Relaxed surfaces of BaMnO3 (R-3m)

Miller indices refer to the conventional cell with roughly a = 5.7 Å, c = 21.0 Å. A slab's termination, or an adsorbate's site, needn't be the most stable one. Unless it was free, the lattice is the bulk crystal's, which may come from another functional.

A (10-11) slab with H2O added as an adsorbate (Ba12H2Mn12O37), relaxed in r2SCAN with the first 36 atoms held:
63
Lattice="5.6648 0 0 0 14.286 0 0 0 25.3511" pbc="T T F"
Ba 2.832 7.074 6.943
O 0 7.454 6.905
O 0 2.626 7.819
Ba 2.832 2.748 7.778
Ba 0 9.921 7.831
O 2.832 9.673 7.937
O 1.277 5.207 8.025
O 4.388 5.207 8.025
O 1.602 12.286 8.118
O 4.063 12.286 8.118
Mn 0 6.586 8.484
Mn 2.832 13.609 8.649
O 1.484 0.582 8.924
O 4.181 0.582 8.924
Mn 0 4.158 8.944
Mn 2.832 11.22 8.997
O 1.447 7.664 9.186
O 4.218 7.664 9.186
Mn 0 1.697 9.433
Mn 2.832 8.858 9.717
O 1.255 3.087 9.902
O 4.41 3.087 9.902
O 1.571 10.238 10.041
O 4.094 10.238 10.041
O 0 5.559 10.194
O 2.832 12.771 10.228
Ba 0 12.744 10.333
Ba 2.832 5.558 10.481
O 0 1.072 11.306
Ba 2.832 1.203 11.388
Ba 0 8.186 11.463
O 2.832 8.317 11.546
Ba 0 3.831 12.37
Ba 2.832 10.931 12.518
O 0 10.904 12.623
O 2.832 3.83 12.657
O 1.257 13.428 12.816
O 4.407 13.428 12.816
O 1.577 6.302 12.946
O 4.088 6.302 12.947
Mn 0 0.531 13.137
Mn 2.832 7.691 13.392
O 1.386 1.719 13.67
O 4.279 1.719 13.67
Mn 2.832 5.239 13.908
O 1.36 8.82 13.867
O 4.304 8.82 13.865
Mn -0.001 12.444 13.856
Mn 0 10.036 14.213
Mn 2.832 2.815 14.368
O 1.557 4.184 14.825
O 4.107 4.185 14.825
O 1.24 11.39 14.764
O 4.424 11.39 14.764
O -0.001 13.998 14.916
O 2.832 6.776 15.025
Ba 2.832 13.794 14.998
Ba 0 6.717 15.097
Ba 0 2.335 15.908
O 2.832 1.948 15.951
H 4.901 10.233 16.349
O 5.662 9.618 16.366
H 0.757 10.234 16.351

A (10-11) slab with H2O added as an adsorbate (Ba12H2Mn12O37), relaxed in r2SCAN with the first 36 atoms held:
63
Lattice="5.6648 0 0 0 14.286 0 0 0 25.3511" pbc="T T F"
Ba 2.832 7.074 6.943
O 0 7.454 6.905
O 0 2.626 7.819
Ba 2.832 2.748 7.778
Ba 0 9.921 7.831
O 2.832 9.673 7.937
O 1.277 5.207 8.025
O 4.388 5.207 8.025
O 1.602 12.286 8.118
O 4.063 12.286 8.118
Mn 0 6.586 8.484
Mn 2.832 13.609 8.649
O 1.484 0.582 8.924
O 4.181 0.582 8.924
Mn 0 4.158 8.944
Mn 2.832 11.22 8.997
O 1.447 7.664 9.186
O 4.218 7.664 9.186
Mn 0 1.697 9.433
Mn 2.832 8.858 9.717
O 1.255 3.087 9.902
O 4.41 3.087 9.902
O 1.571 10.238 10.041
O 4.094 10.238 10.041
O 0 5.559 10.194
O 2.832 12.771 10.228
Ba 0 12.744 10.333
Ba 2.832 5.558 10.481
O 0 1.072 11.306
Ba 2.832 1.203 11.388
Ba 0 8.186 11.463
O 2.832 8.317 11.546
Ba 0 3.831 12.37
Ba 2.832 10.931 12.518
O 0 10.904 12.623
O 2.832 3.83 12.657
O 1.262 13.442 12.813
O 4.404 13.439 12.81
O 4.091 6.304 12.943
O 1.582 6.302 12.954
Mn 0.002 0.534 13.139
Mn 2.829 7.696 13.419
O 1.383 1.73 13.674
O 4.273 1.722 13.66
Mn 2.854 5.239 13.89
O 1.349 8.81 13.928
O 4.311 8.816 13.925
Mn 5.664 12.455 13.854
Mn 5.664 10.067 14.202
Mn 2.847 2.788 14.359
O 1.23 11.391 14.733
O 4.434 11.391 14.733
O 1.58 4.181 14.833
O 4.117 4.176 14.811
O 5.662 14 14.915
O 2.843 6.759 15.03
Ba 2.828 13.749 15.022
Ba 5.652 6.663 15.128
O 2.85 1.938 15.945
Ba 5.631 2.308 15.966
H 1.496 4.57 16.313
O 1.041 4.801 17.204
H 1.756 4.955 17.826

A (10-11) slab with H2O added as an adsorbate (Ba12H2Mn12O37), relaxed in r2SCAN with the first 36 atoms held:
63
Lattice="5.6648 0 0 0 14.286 0 0 0 25.3511" pbc="T T F"
Ba 2.832 7.074 6.943
O 0 7.454 6.905
O 0 2.626 7.819
Ba 2.832 2.748 7.778
Ba 0 9.921 7.831
O 2.832 9.673 7.937
O 1.277 5.207 8.025
O 4.388 5.207 8.025
O 1.602 12.286 8.118
O 4.063 12.286 8.118
Mn 0 6.586 8.484
Mn 2.832 13.609 8.649
O 1.484 0.582 8.924
O 4.181 0.582 8.924
Mn 0 4.158 8.944
Mn 2.832 11.22 8.997
O 1.447 7.664 9.186
O 4.218 7.664 9.186
Mn 0 1.697 9.433
Mn 2.832 8.858 9.717
O 1.255 3.087 9.902
O 4.41 3.087 9.902
O 1.571 10.238 10.041
O 4.094 10.238 10.041
O 0 5.559 10.194
O 2.832 12.771 10.228
Ba 0 12.744 10.333
Ba 2.832 5.558 10.481
O 0 1.072 11.306
Ba 2.832 1.203 11.388
Ba 0 8.186 11.463
O 2.832 8.317 11.546
Ba 0 3.831 12.37
Ba 2.832 10.931 12.518
O 0 10.904 12.623
O 2.832 3.83 12.657
O 1.258 13.431 12.815
O 4.401 13.432 12.816
O 1.589 6.297 12.938
O 4.09 6.299 12.953
Mn 5.663 0.529 13.139
Mn 2.835 7.691 13.391
O 1.384 1.722 13.668
O 4.279 1.722 13.668
Mn 2.835 5.225 13.9
O 1.352 8.808 13.912
O 4.307 8.818 13.879
Mn 5.664 12.448 13.859
Mn 0.004 10.056 14.196
Mn 2.832 2.799 14.371
O 1.233 11.38 14.732
O 4.435 11.373 14.746
O 1.559 4.178 14.822
O 4.107 4.178 14.823
O 5.663 13.997 14.917
O 2.819 6.782 15.034
Ba 2.831 13.753 15.028
Ba 0.021 6.642 15.128
O 2.832 1.933 15.945
Ba 5.664 2.321 15.92
H 3.434 7.866 16.241
H 3.976 9.254 16.587
O 4.074 8.327 16.836

A (10-11) slab with H2O added as an adsorbate (Ba12H2Mn12O37), relaxed in HSE06+D4 with the first 36 atoms held:
63
Lattice="5.6648 0 0 0 14.286 0 0 0 25.3511" pbc="T T F"
Ba 2.832 7.074 6.943
O 0 7.454 6.905
O 0 2.626 7.819
Ba 2.832 2.748 7.778
Ba 0 9.921 7.831
O 2.832 9.673 7.937
O 1.277 5.207 8.025
O 4.388 5.207 8.025
O 1.602 12.286 8.118
O 4.063 12.286 8.118
Mn 0 6.586 8.484
Mn 2.832 13.609 8.649
O 1.484 0.582 8.924
O 4.181 0.582 8.924
Mn 0 4.158 8.944
Mn 2.832 11.22 8.997
O 1.447 7.664 9.186
O 4.218 7.664 9.186
Mn 0 1.697 9.433
Mn 2.832 8.858 9.717
O 1.255 3.087 9.902
O 4.41 3.087 9.902
O 1.571 10.238 10.041
O 4.094 10.238 10.041
O 0 5.559 10.194
O 2.832 12.771 10.228
Ba 0 12.744 10.333
Ba 2.832 5.558 10.481
O 0 1.072 11.306
Ba 2.832 1.203 11.388
Ba 0 8.186 11.463
O 2.832 8.317 11.546
Ba 0 3.831 12.37
Ba 2.832 10.931 12.518
O 0 10.904 12.623
O 2.832 3.83 12.657
O 1.247 13.43 12.801
O 4.418 13.43 12.801
O 1.588 6.303 12.937
O 4.077 6.303 12.937
Mn 0 0.529 13.116
Mn 2.832 7.686 13.373
O 1.384 1.717 13.643
O 4.281 1.717 13.643
O 1.353 8.815 13.843
O 4.312 8.815 13.843
Mn 0 12.444 13.834
Mn 2.832 5.237 13.892
Mn 0 10.032 14.193
Mn 2.832 2.809 14.342
O 1.23 11.386 14.732
O 4.435 11.386 14.732
O 1.568 4.173 14.795
O 4.097 4.173 14.795
O 0 13.996 14.88
O 2.832 6.773 14.997
Ba 2.832 13.806 14.954
Ba 0 6.735 15.053
O 2.832 1.937 15.906
Ba 0 2.338 15.856
O 0 9.628 16.335
H 0.76 10.239 16.327
H 4.905 10.24 16.326

A (10-11) slab with H2O added as an adsorbate (Ba12H2Mn12O37), relaxed in HSE06+D4 with the first 36 atoms held:
63
Lattice="5.6648 0 0 0 14.286 0 0 0 25.3511" pbc="T T F"
Ba 2.832 7.074 6.943
O 0 7.454 6.905
O 0 2.626 7.819
Ba 2.832 2.748 7.778
Ba 0 9.921 7.831
O 2.832 9.673 7.937
O 1.277 5.207 8.025
O 4.388 5.207 8.025
O 1.602 12.286 8.118
O 4.063 12.286 8.118
Mn 0 6.586 8.484
Mn 2.832 13.609 8.649
O 1.484 0.582 8.924
O 4.181 0.582 8.924
Mn 0 4.158 8.944
Mn 2.832 11.22 8.997
O 1.447 7.664 9.186
O 4.218 7.664 9.186
Mn 0 1.697 9.433
Mn 2.832 8.858 9.717
O 1.255 3.087 9.902
O 4.41 3.087 9.902
O 1.571 10.238 10.041
O 4.094 10.238 10.041
O 0 5.559 10.194
O 2.832 12.771 10.228
Ba 0 12.744 10.333
Ba 2.832 5.558 10.481
O 0 1.072 11.306
Ba 2.832 1.203 11.388
Ba 0 8.186 11.463
O 2.832 8.317 11.546
Ba 0 3.831 12.37
Ba 2.832 10.931 12.518
O 0 10.904 12.623
O 2.832 3.83 12.657
O 1.252 13.446 12.797
O 4.415 13.442 12.794
O 1.594 6.303 12.946
O 4.08 6.306 12.932
Mn 0.002 0.534 13.116
Mn 2.83 7.691 13.401
O 1.38 1.73 13.648
O 4.275 1.722 13.631
Mn 5.663 12.457 13.831
Mn 2.854 5.236 13.874
O 1.344 8.805 13.907
O 4.317 8.812 13.903
Mn 0 10.063 14.188
Mn 2.848 2.785 14.33
O 1.221 11.391 14.702
O 4.444 11.391 14.702
O 1.594 4.171 14.804
O 4.11 4.165 14.778
O 5.662 14.002 14.877
O 2.847 6.754 15.002
Ba 2.828 13.76 14.979
Ba 5.65 6.683 15.085
O 2.858 1.929 15.898
Ba 5.626 2.308 15.913
H 1.483 4.572 16.275
O 1.023 4.805 17.156
H 1.728 4.961 17.784
